Relaxed structures: amorphous SiO2/HfO2 with an oxide layer of 50% Dy and 50% Te

Each slab has the added oxide between SiO2 below and HfO2 above. Learned potentials melted, quenched and relaxed it. DFT then relaxed only its middle, for up to 12 steps.

A slab (Dy4Hf24O110Si24Te4), relaxed in r2SCAN:
166
Lattice="10.5 0 0 0 10.5 0 0 0 30" pbc="T T F"
O 7.251 0.693 5.444
O 4.544 0.043 5.528
O 0.292 7.362 5.475
O 1.915 9.595 5.6
O 9.718 9.804 5.56
O 3.735 7.748 5.67
O 5.562 2.706 5.918
O 0.119 4.393 5.893
Si 0.486 8.895 6.045
Si 5.759 1.071 6.082
Si 3.477 9.357 6.05
Si 8.717 0.44 6.176
O 9.642 1.796 6.175
O 4.323 5.068 6.175
Si 0.344 5.976 6.372
Si 3.5 6.407 6.632
Si 5.507 4.121 6.79
O 1.92 6.02 6.849
Si 10.071 3.192 6.887
O 6.832 5.11 6.922
O 9.479 6.137 7.301
O 8.28 10.356 7.648
O 5.866 0.78 7.678
O 8.721 3.647 7.652
O 0.529 8.757 7.679
O 3.595 9.379 7.679
Si 8.234 5.179 7.789
O 0.654 3.058 8.103
O 4.152 6.838 8.059
O 6.113 8.684 8.064
O 5.189 3.599 8.298
Si 6.819 10.139 8.331
Si 4.563 8.34 8.483
O 0.574 0.648 8.675
O 2.975 1.966 8.774
Si 1.366 2 9.064
Si 0.458 9.596 9.051
Si 4.046 3.092 9.319
O 7.811 5.395 9.312
O 3.084 4.323 9.713
O 6.953 0.084 9.886
O 9.582 9.54 9.882
O 4.481 8.471 10.098
O 1.558 8.92 10.059
O 7.925 7.727 10.291
O 0.833 5.639 10.53
O 4.8 2.498 10.629
O 1.131 2.256 10.679
Si 7.467 6.211 10.655
O 5.85 6.286 10.844
Si 2.289 5.115 10.872
Si 8.889 8.711 11.069
Si 4.654 7.293 11.197
O 3.32 6.372 11.263
Si 7.084 0.349 11.474
Si 1.096 8.936 11.61
O 10.203 8.072 11.901
O 0.695 10.465 11.916
O 3.056 1.015 11.989
Si 1.474 1.381 11.999
Si 4.547 1.667 11.986
O 7.793 1.706 11.997
O 8.232 5.776 11.955
O 5.563 0.392 12.06
O 7.983 9.622 12.053
O 2.213 4.443 12.352
Dy 10.3 5.39 12.435
O 2.245 8.427 12.62
O 4.722 7.82 12.745
O 9.54 3.489 12.876
O 4.694 2.547 13.301
Si 8.327 2.585 13.273
O 1.058 1.805 13.519
Dy 3.254 5.982 13.585
Te 3.549 9.225 13.865
O 7.087 3.337 14.016
O 1.105 6.391 14.055
O 4.947 4.945 14.349
O 9.813 9.652 14.331
Si 5.495 3.447 14.405
O 8.901 1.611 14.529
O 8.996 6.765 14.839
Te 0.131 0.743 14.86
Hf 0.175 7.863 14.918
O 1.813 9.634 14.854
O 3.589 7.824 15.109
Te 7.208 6.819 15.479
O 5.259 2.785 15.857
O 4.096 0.116 16.478
O 7.203 5.403 16.683
Te 8.573 2.957 16.812
O 0.667 7.836 16.769
O 7.549 7.913 16.974
Dy 2.637 9.136 16.98
O 7.356 1.501 17.142
Hf 5.219 1.448 17.292
O 10.228 2.152 17.277
O 8.266 3.302 18.645
Hf 7.158 6.677 18.626
O 1.776 10.336 18.595
Dy 0.52 6.705 18.702
O 5.911 0.065 18.778
O 2.534 7.9 18.765
O 5.348 7.866 18.811
O 2.219 5.335 18.894
O 5.57 5.375 18.915
O 9.021 5.811 18.868
O 5.488 2.557 19.042
O 9.13 0.412 19.128
Hf 0.59 1.393 19.101
O 2.291 2.454 19.304
Hf 7.345 1.416 19.424
Hf 3.901 6.538 19.447
O 7.657 8.177 19.937
O 0.262 8.241 20.171
O 0.02 2.957 20.271
Hf 5.545 9.276 20.309
Hf 1.895 4.025 20.378
Hf 5.762 4.019 20.407
Hf 9.025 4.338 20.369
Hf 2.187 9.277 20.373
Hf 9.156 9.391 20.452
O 7.416 2.842 20.848
O 0.317 5.387 20.849
O 7.273 5.42 20.835
O 3.864 10.433 20.788
O 7.277 0.025 20.944
O 0.528 0.184 20.881
O 3.86 4.946 20.863
O 3.851 7.874 20.904
O 2.099 4.15 22.529
O 5.598 4.148 22.527
O 9.096 4.15 22.53
O 2.1 9.4 22.527
O 5.597 9.397 22.528
O 9.096 9.4 22.525
O 2.099 1.427 22.722
O 5.598 1.423 22.723
O 9.097 1.426 22.722
O 2.097 6.675 22.721
O 5.598 6.672 22.722
O 9.097 6.674 22.722
Hf 0.347 0.312 23.009
Hf 3.847 0.309 23.014
Hf 7.347 0.309 23.013
Hf 0.346 5.56 23.014
Hf 3.846 5.559 23.011
Hf 7.346 5.559 23.013
Hf 2.099 2.895 24.113
Hf 5.598 2.894 24.111
Hf 9.098 2.895 24.113
Hf 2.099 8.145 24.109
Hf 5.598 8.143 24.112
Hf 9.098 8.145 24.109
O 0.347 1.747 24.537
O 3.848 1.745 24.54
O 7.348 1.745 24.539
O 0.347 4.188 24.486
O 3.848 4.186 24.484
O 7.345 4.186 24.485
O 0.347 6.998 24.537
O 3.846 6.995 24.536
O 7.348 6.995 24.538
O 0.347 9.438 24.479
O 3.847 9.436 24.485
O 7.348 9.436 24.484

A slab (Dy4Hf24O110Si24Te4), relaxed in r2SCAN:
166
Lattice="10.5 0 0 0 10.5 0 0 0 30" pbc="T T F"
O 6.674 5.241 5.405
O 9.338 4.465 5.545
O 5.724 2.921 5.649
O 8.583 6.984 5.634
O 5.652 0.36 5.778
O 0.932 2.723 5.921
O 3.814 4.537 5.86
O 0.122 8.522 5.876
O 7.84 9.416 5.872
Si 8.158 5.497 6.034
O 5.369 8.294 6.025
O 1.144 0.239 6.119
Si 5.435 4.437 6.103
O 3.397 1.702 6.212
O 3.029 6.829 6.241
Si 9.041 8.372 6.29
Si 5.002 1.686 6.395
Si 6.322 9.556 6.438
Si 0.051 3.935 6.499
Si 1.845 1.586 6.622
O 1.177 5.092 6.721
Si 1.333 9.261 6.723
Si 2.759 5.348 6.822
O 2.973 9.179 6.766
Si 4.019 7.942 6.856
O 5.596 4.886 7.665
O 8.157 5.403 7.662
O 5.412 1.902 7.94
O 9.838 3.473 7.894
O 8.956 8.503 7.912
O 6.14 9.698 8.056
O 1.737 1.59 8.241
O 4.577 7.365 8.293
O 0.969 8.95 8.28
O 3.217 5.222 8.405
Si 8.679 4.283 8.712
Si 4.744 5.787 8.719
Si 9.995 9.21 8.925
O 9.903 0.354 8.974
Si 6.361 2.138 9.223
O 7.448 3.324 9.17
Si 0.652 1.307 9.462
O 7.05 0.76 9.74
Si 6.288 9.815 9.655
O 9.156 5.201 9.937
O 5.223 5.565 10.233
O 5.287 2.614 10.305
O 7.156 8.574 10.282
O 10.458 2.493 10.361
O 9.768 8.749 10.448
O 1.663 0.55 10.515
O 4.885 9.903 10.484
Si 8.422 8.463 11.325
Si 8.816 5.375 11.515
Si 5.693 5.133 11.748
O 7.283 4.92 11.773
Si 2.253 1.016 11.937
Si 5.142 2.312 11.866
O 8.744 6.972 11.912
Si 10.285 2.759 11.996
O 3.692 1.685 12.082
Te 4.119 8.883 12.088
O 9.928 4.376 12.182
O 6.311 1.347 12.402
O 8.062 9.602 12.441
O 1.247 2.141 12.549
O 5.095 3.811 12.478
O 5.068 6.325 12.664
O 2.613 10.055 12.701
O 9.208 1.961 12.844
Si 6.881 0.017 13.165
O 5.549 9.492 13.157
O 3.628 7.958 13.909
O 2.859 5.42 14.096
Si 4.177 6.39 14.053
O 7.298 0.462 14.644
O 7.71 3.757 14.916
Dy 8.906 1.99 14.957
O 0.498 4.279 15.145
O 3.91 0.58 15.244
Te 2.594 1.956 15.217
O 1.169 0.706 15.291
O 5.051 6.156 15.341
Dy 2.406 9.208 15.334
O 1.212 7.304 15.376
Te 1.706 5.524 15.705
Te 6.651 3.861 16.47
Dy 5.648 0.252 16.849
O 7.617 2.161 16.942
O 2.839 2.406 16.974
O 7.349 5.547 17.015
O 3.774 8.914 16.961
Dy 5.631 7.327 17.056
O 6.879 9.064 17.062
O 1.697 0.265 18.716
O 4.243 0.463 18.69
O 6.751 3.764 18.711
O 9.299 0.32 18.782
O 6.795 0.428 18.789
O 9.266 3.831 18.847
O 1.56 3.921 18.825
O 4.259 7.06 18.795
O 1.71 7.309 18.758
O 9.302 7.333 18.796
O 4.054 3.9 18.884
O 6.848 7.277 18.905
Hf 2.742 2.13 19.043
Hf 2.831 9.074 19.005
Hf 7.972 9.091 19.017
Hf 8.044 2.075 19.137
Hf 8.049 5.572 19.119
Hf 2.742 5.552 19.28
Hf 0.193 0.287 20.274
Hf 0.154 3.834 20.332
Hf 0.17 7.366 20.299
Hf 5.434 0.381 20.358
Hf 5.408 3.806 20.351
Hf 5.471 7.284 20.416
O 1.277 2.057 20.473
O 1.317 9.068 20.497
O 6.553 9.111 20.504
O 6.584 2.105 20.614
O 6.578 5.504 20.575
O 1.29 5.617 20.668
O 4.026 9.062 20.669
O 9.269 9.078 20.748
O 4.008 2.054 20.755
O 9.291 2.066 20.781
O 9.284 5.595 20.78
O 4.031 5.588 20.859
O 5.164 0.316 22.46
O 10.415 0.325 22.464
O 5.158 3.82 22.455
O 10.409 3.834 22.461
O 5.165 7.315 22.463
O 10.417 7.339 22.472
O 2.629 3.823 22.648
O 2.635 0.323 22.657
O 7.885 0.324 22.66
O 7.881 3.829 22.655
O 2.635 7.325 22.66
O 7.887 7.328 22.667
Hf 3.745 2.074 22.937
Hf 8.995 2.078 22.941
Hf 3.749 5.572 22.938
Hf 3.75 9.073 22.943
Hf 8.999 5.578 22.951
Hf 9.003 9.078 22.955
Hf 1.161 0.327 24.049
Hf 6.411 0.321 24.048
Hf 1.161 3.826 24.044
Hf 6.407 3.822 24.043
Hf 1.167 7.328 24.055
Hf 6.412 7.32 24.051
O 5.11 2.073 24.413
O 10.361 2.085 24.415
O 5.114 5.565 24.416
O 10.368 5.582 24.424
O 5.115 9.069 24.421
O 10.367 9.086 24.435
O 2.305 2.077 24.466
O 7.552 2.074 24.466
O 2.311 5.572 24.466
O 7.557 5.571 24.476
O 2.31 9.078 24.472
O 7.557 9.074 24.477

A slab (Dy4Hf24O110Si24Te4), relaxed in r2SCAN:
166
Lattice="10.5 0 0 0 10.5 0 0 0 30" pbc="T T F"
O 9.456 5.36 5.426
O 6.75 5.894 5.448
O 4.896 7.964 5.422
O 4.37 0.25 5.723
O 0.571 7.324 5.723
O 1.628 4.806 5.809
O 2.514 9.02 5.824
O 4.18 5.397 5.88
Si 5.356 6.507 6.041
Si 4.083 9.208 6.147
O 6.089 2.103 6.189
O 3.513 2.834 6.168
Si 0.357 5.767 6.162
O 0.042 10.028 6.177
Si 8.049 5.33 6.253
Si 1.043 8.726 6.383
Si 4.574 1.642 6.541
Si 3.06 4.377 6.481
O 7.927 3.803 6.761
O 8.487 1.21 6.958
Si 7.349 2.369 7.17
Si 9.803 0.37 7.381
O 8.207 6.273 7.574
O 5.62 6.753 7.624
O 4.476 9.098 7.727
O 0.142 5.611 7.782
O 1.114 8.47 7.975
O 4.504 1.344 8.145
O 0.369 1.413 8.085
O 2.906 4.525 8.104
O 9.441 9.755 8.509
Si 4.758 7.742 8.561
O 6.78 2.412 8.706
Si 9.351 6.058 8.688
O 3.315 7.041 8.728
Si 0.017 8.71 9.133
Si 5.518 1.682 9.374
Si 3.063 5.553 9.375
O 8.706 4.811 9.518
O 9.69 7.368 9.518
Si 0.45 1.863 9.638
O 0.556 3.441 9.898
O 5.923 0.238 9.969
O 5.429 8.142 9.984
O 9.464 1.389 10.108
O 1.666 5.745 10.173
O 4.278 5.111 10.423
O 1.686 1.177 10.489
O 5.095 2.672 10.589
O 0.438 9.288 10.562
Si 5.214 9.541 10.765
O 3.636 9.89 10.839
Si 0.786 4.649 10.989
Si 8.475 4.488 11.095
Si 5.296 4.144 11.307
O 6.853 4.724 11.278
Si 2.504 0.276 11.556
Si 8.938 1.491 11.617
O 9.866 5.254 11.598
O 8.735 3.067 11.86
O 7.525 0.826 11.952
Si 0.138 9.607 12.145
O 1.687 4.109 12.153
O 5.827 9.45 12.288
O 10.011 0.605 12.432
O 1.689 9.824 12.587
O 3.228 1.281 12.656
O 4.969 3.957 12.912
O 9.809 8.522 12.921
Si 6.702 0.079 13.088
O 5.658 1.203 13.711
Dy 2.059 3.232 13.925
Si 4.07 0.885 13.993
O 8.177 5.794 14.26
O 7.511 10.037 14.362
Dy 8.496 7.956 14.469
O 0.725 1.829 14.713
O 3.893 10.059 14.839
O 7.433 3.066 14.862
Hf 5.339 3.469 14.856
O 3.749 2.124 14.989
O 3.508 4.664 15.194
O 0.819 4.294 15.669
Te 7.959 4.716 15.744
O 6.095 5.023 15.93
O 10.143 7.913 15.887
Te 0.813 9.523 16.145
Dy 7.624 0.974 16.277
O 9.848 0.193 16.454
Hf 0.509 2.185 16.574
Te 2.301 5.098 16.568
O 7.619 7.964 16.561
O 5.729 2.203 16.766
Hf 3.944 10.479 16.841
O 1.97 0.667 16.924
O 9.06 2.585 17.09
O 5.967 9.951 17.141
O 2.394 3.405 17.397
O 3.423 8.746 17.431
Dy 9.435 7.578 17.991
Te 6.409 8.233 18.023
O 0.796 8.919 17.961
O 3.658 6.239 18.633
O 7.707 6.335 18.605
O 4.023 1.019 18.706
O 7.487 1.094 18.651
O 0.702 6.372 18.669
O 0.516 2.148 18.779
Hf 5.767 2.323 18.795
Hf 2.335 7.756 18.87
O 7.978 8.989 18.98
Hf 9.067 2.45 19.215
Hf 2.427 2.459 19.33
O 7.193 3.615 19.358
O 4.348 3.548 19.477
O 5.694 9.3 20.038
O 9.501 4.157 20.143
O 2.684 9.071 20.218
O 2.041 4.106 20.329
Hf 7.661 5.383 20.3
Hf 3.927 5.311 20.351
Hf 7.402 10.436 20.386
Hf 0.507 5.448 20.462
Hf 4.035 10.375 20.497
O 9.001 1.207 20.784
O 5.844 1.286 20.765
O 5.783 6.087 20.794
O 2.56 1.321 20.903
O 2.288 6.582 20.855
O 9.297 6.597 20.873
O 0.541 0.053 22.526
O 4.051 0.053 22.528
O 7.542 0.051 22.531
O 0.542 5.303 22.527
O 4.048 5.304 22.529
O 7.542 5.3 22.53
O 0.541 2.576 22.719
O 4.044 2.578 22.721
O 7.541 2.576 22.727
O 0.543 7.828 22.719
O 4.046 7.828 22.722
O 7.544 7.827 22.724
Hf 2.293 1.464 23.01
Hf 5.792 1.461 23.016
Hf 9.291 1.461 23.013
Hf 2.294 6.714 23.01
Hf 5.794 6.711 23.014
Hf 9.292 6.712 23.012
Hf 0.543 4.048 24.108
Hf 4.043 4.047 24.111
Hf 7.542 4.047 24.114
Hf 0.545 9.298 24.109
Hf 4.047 9.298 24.111
Hf 7.545 9.297 24.113
O 2.295 0.09 24.479
O 5.794 0.088 24.489
O 9.293 0.089 24.486
O 2.291 2.9 24.534
O 5.79 2.897 24.541
O 9.293 2.899 24.538
O 2.292 5.34 24.48
O 5.792 5.338 24.488
O 9.291 5.34 24.485
O 2.294 8.15 24.536
O 5.795 8.146 24.54
O 9.296 8.149 24.537

A slab (Dy4Hf24O110Si24Te4), relaxed in r2SCAN:
166
Lattice="10.5 0 0 0 10.5 0 0 0 30" pbc="T T F"
O 3.771 7.743 5.45
O 9.585 5.311 5.553
O 9.933 0.17 5.728
O 9.465 2.635 5.676
O 1.26 6.575 5.727
O 5.697 9.625 5.73
O 1.648 9.165 5.827
O 7.476 1.032 6.09
Si 2.315 7.725 6.146
O 9.752 8.157 6.106
O 6.062 6.858 6.221
Si 5.131 8.196 6.237
Si 10.224 6.617 6.291
Si 9.016 1.282 6.444
O 4.958 1.707 6.427
Si 0.182 9.459 6.444
Si 9.757 3.975 6.481
Si 6.038 0.501 6.553
O 5.662 4.224 6.795
O 0.708 3.971 7.198
Si 4.71 3.021 7.365
O 3.136 3.356 7.393
Si 5.891 5.716 7.395
O 8.655 4.036 7.67
O 2.402 7.455 7.756
O 4.741 8.423 7.807
O 9.818 6.382 7.863
O 0.458 9.829 8.019
O 6.136 0.165 8.113
O 9.345 1.273 8.065
Si 1.774 3.389 8.264
O 4.539 5.926 8.286
O 7.151 5.95 8.384
Si 8.667 5.42 8.504
Si 3.788 7.325 8.563
O 1.317 1.88 8.694
Si 0.189 0.711 8.853
O 5.104 2.772 8.909
O 1.641 4.176 9.724
Si 6.417 10.33 9.717
O 8.908 5.427 10.082
O 3.735 7.593 10.136
O 7.937 0.128 10.227
O 6.055 8.824 10.203
O 0 0.374 10.385
Si 4.97 2.352 10.414
O 5.559 0.876 10.629
O 3.388 2.256 10.746
O 5.839 6.31 11.148
Si 5.098 7.788 11.054
O 5.729 3.515 11.215
Si 9.168 0.146 11.275
Si 1.363 4.098 11.331
Si 9.044 5.448 11.69
O 10.441 4.614 11.825
Si 6.086 4.916 11.934
Si 2.76 1.705 12.134
O 1.217 2.498 12.056
O 2.614 4.717 12.142
O 9.259 9.299 12.088
O 2.628 0.171 12.267
O 9.247 1.398 12.331
O 7.667 4.805 12.302
O 9.235 6.819 12.467
O 4.665 8.3 12.483
O 5.059 4.883 13.227
Si 9.789 8.199 13.164
Si 10.402 2.058 13.26
O 3.582 2.558 13.258
O 0.893 8.143 13.293
Si 3.554 4.211 13.409
Dy 2.894 8.999 13.542
O 0.749 0.991 14.246
O 9.99 3.19 14.245
O 9.054 8.479 14.576
O 2.975 4.61 14.821
O 4.218 10.493 14.843
Te 5.695 1.165 14.975
Te 5.963 6.976 15.051
O 4.202 7.556 15.055
O 5.139 2.821 15.524
Te 1.163 6.916 15.802
O 1.997 8.61 15.91
Te 0.659 1.88 16.02
O 6.438 8.466 16.115
O 5.748 5.842 16.577
Dy 8.6 9 16.607
O 6.046 0.565 16.722
O 9.761 0.762 16.71
O 2.254 1.076 16.745
Dy 4.062 4.297 16.664
Dy 4.106 9.196 16.709
O 10.047 7.163 16.861
O 2.461 6.152 16.98
O 4.292 2.569 18.466
O 7.898 7.737 18.491
O 4.342 7.799 18.529
O 7.913 10.33 18.485
O 0.747 2.438 18.617
O 7.857 5.23 18.611
O 4.228 10.453 18.554
O 7.795 2.364 18.666
O 0.782 5.179 18.69
O 4.303 5.232 18.685
O 0.793 10.438 18.741
Hf 6.112 1.115 18.805
Hf 2.482 1.116 18.886
Hf 6.124 6.322 18.871
O 0.905 7.675 18.896
Hf 9.556 1.085 18.952
Hf 9.617 6.37 18.954
Hf 2.496 6.351 19.068
Hf 7.825 3.771 20.135
Hf 7.83 8.991 20.143
Hf 4.318 3.732 20.173
Hf 0.776 3.759 20.169
Hf 4.318 9.037 20.179
Hf 0.833 9.089 20.248
O 6.093 10.152 20.248
O 6.079 4.884 20.34
O 9.543 4.881 20.432
O 9.511 10.146 20.445
O 2.607 10.155 20.413
O 5.991 2.332 20.547
O 2.554 4.854 20.451
O 6.11 7.587 20.53
O 2.583 2.343 20.56
O 9.565 2.352 20.608
O 9.487 7.592 20.609
O 2.714 7.625 20.671
O 0.817 3.484 22.285
O 4.323 3.483 22.279
O 7.821 3.484 22.282
O 0.822 8.735 22.295
O 4.324 8.736 22.295
O 7.826 8.738 22.296
O 0.822 0.957 22.482
O 4.322 0.956 22.481
O 7.822 0.957 22.489
O 0.824 6.209 22.483
O 4.323 6.209 22.478
O 7.823 6.212 22.483
Hf 2.572 2.073 22.765
Hf 6.072 2.072 22.767
Hf 9.571 2.075 22.771
Hf 2.574 7.326 22.776
Hf 6.073 7.327 22.775
Hf 9.573 7.327 22.777
Hf 0.822 4.738 23.869
Hf 4.322 4.736 23.863
Hf 7.821 4.736 23.867
Hf 0.822 9.991 23.878
Hf 4.322 9.991 23.878
Hf 7.822 9.989 23.881
O 2.573 3.445 24.234
O 6.071 3.442 24.236
O 9.569 3.444 24.242
O 2.572 8.697 24.249
O 2.572 0.64 24.299
O 6.069 0.638 24.303
O 9.573 0.64 24.303
O 2.574 5.885 24.296
O 6.07 5.884 24.296
O 9.572 5.885 24.297
O 6.074 8.694 24.251
O 9.575 8.697 24.252

A slab (Dy4Hf24O110Si24Te4), relaxed in r2SCAN:
166
Lattice="10.5 0 0 0 10.5 0 0 0 30" pbc="T T F"
O 0.125 0.099 5.379
O 0.422 7.996 5.437
O 2.744 9.601 5.586
O 8.546 9.056 5.683
O 8.246 1.367 5.804
Si 1.164 9.407 5.845
O 8.871 6.288 5.947
O 7.656 3.997 5.988
Si 9.131 0.048 6.086
Si 9.46 7.758 6.167
O 4.395 0.877 6.536
O 6.388 6.367 6.523
O 4.925 8.612 6.601
Si 7.702 5.45 6.722
Si 7.792 2.586 6.793
Si 3.871 9.848 6.771
O 3.899 6.18 7.244
O 3.931 3.467 7.347
Si 5.206 7.167 7.284
O 6.352 2.299 7.447
O 1.158 9.436 7.457
Si 4.771 2.083 7.579
O 9.299 10.493 7.716
O 9.624 7.905 7.802
O 8.867 2.793 8.005
Si 3.706 4.853 8.179
O 7.91 5.144 8.328
Si 10.282 9.322 8.263
O 3.472 9.816 8.359
O 5.641 7.363 8.849
O 2.251 5.004 8.878
O 4.45 1.598 9.092
Si 8.786 3.986 9.116
O 4.881 4.93 9.319
O 10.27 4.481 9.464
Si 3.916 0.184 9.684
O 10.311 9.176 9.848
Si 1.287 4.355 9.992
Si 5.354 6.311 10.048
O 1.717 2.818 10.194
O 8.018 3.626 10.462
O 2.59 0.397 10.589
O 5.031 10.102 10.746
O 6.765 6.29 10.839
O 0.068 0.927 10.929
Si 1.547 1.514 11.114
O 4.217 6.642 11.176
Si 9.893 9.98 11.17
O 8.363 10.434 11.387
O 1.351 5.073 11.45
Si 8.23 3.633 12.042
Si 7.121 6.435 12.396
O 10.357 9.013 12.405
Si 5.138 10.187 12.385
O 9.811 3.72 12.484
O 7.517 2.304 12.556
O 1.623 1.734 12.71
Si 4.267 6.056 12.713
O 8.148 7.613 12.715
Si 7.942 0.727 12.762
O 4.304 4.466 12.839
Si 0.438 4.943 12.784
O 7.647 4.945 12.796
O 4.228 0.974 12.904
O 10.35 6.396 13.091
O 6.572 10.435 13.093
O 4.43 8.98 13.163
O 5.776 6.683 13.265
Si 9.653 7.853 13.315
O 9.119 0.791 13.835
Te 2.78 0.206 13.878
O 3.302 6.553 13.911
O 1.109 4.28 14.081
Dy 0.15 2.216 14.424
Dy 3.201 4.247 14.709
O 2.72 1.806 14.935
O 9.622 8.204 14.876
Dy 4.779 7.894 15.073
Te 6.896 4.244 15.326
O 3.762 10.01 15.513
O 5.224 5.305 15.582
O 0.83 0.462 15.697
O 9 3.276 15.74
O 7.798 5.796 15.723
O 4.05 3.05 16.496
O 6.224 8.678 16.528
O 2.669 5.392 16.72
Dy 9.152 7.129 16.682
Hf 3.797 1.155 16.757
Te 10.084 10.211 16.794
O 6.507 3.641 17.082
Si 9.687 3.717 17.14
O 10.263 5.259 17.134
O 0.526 8.606 17.182
O 0.516 2.785 17.303
Hf 4.583 4.769 17.494
O 5.566 0.929 17.625
O 4.714 6.657 18.042
Hf 1.505 5.629 18.323
O 8.391 8.432 18.293
Hf 6.513 9.324 18.288
O 8.684 3.449 18.444
O 0.33 0.248 18.541
O 2.835 1.003 18.529
O 7.736 0.537 18.678
Hf 6.652 2.33 18.776
O 2.893 3.959 18.819
O 2.425 7.342 18.98
Hf 1.305 2.379 19.153
O 10.373 6.976 19.203
O 5.59 4.174 19.252
Hf 1.009 8.718 19.285
O 4.715 9.388 19.413
O 0.556 4.346 19.613
O 6.482 7.555 19.716
Hf 4.444 7.316 19.825
O 5.177 1.874 20.188
Hf 8.53 7.562 20.193
Hf 3.772 0.414 20.299
Te 9.013 0.341 20.366
Hf 9.247 3.884 20.414
Hf 4.072 3.765 20.453
O 10.445 2.173 20.562
O 10.055 9.096 20.609
O 7.776 2.391 20.721
O 3.572 5.704 20.729
O 2.35 9.467 20.739
O 2.639 2.222 20.836
O 8.226 5.643 20.792
O 7.644 9.459 20.867
O 3.783 0.492 22.485
O 9.036 0.493 22.496
O 3.784 3.999 22.49
O 9.035 3.996 22.497
O 3.783 7.492 22.487
O 9.036 7.49 22.496
O 1.256 0.492 22.683
O 6.508 0.493 22.686
O 1.254 3.996 22.677
O 6.509 3.994 22.687
O 1.253 7.489 22.683
O 6.507 7.494 22.689
Hf 2.373 2.245 22.964
Hf 7.626 2.243 22.977
Hf 2.374 5.743 22.969
Hf 7.625 5.745 22.98
Hf 2.371 9.241 22.966
Hf 7.623 9.244 22.979
Hf 5.034 0.492 24.071
Hf 10.291 0.491 24.077
Hf 5.037 3.993 24.074
Hf 10.292 3.992 24.078
Hf 5.033 7.493 24.075
Hf 10.289 7.49 24.081
O 3.741 2.244 24.439
O 3.739 5.752 24.448
O 3.74 9.245 24.439
O 8.996 9.245 24.45
O 0.938 2.245 24.494
O 6.182 2.243 24.498
O 8.995 2.243 24.451
O 0.938 5.738 24.501
O 6.181 5.742 24.502
O 8.993 5.749 24.457
O 0.939 9.24 24.5
O 6.182 9.244 24.502
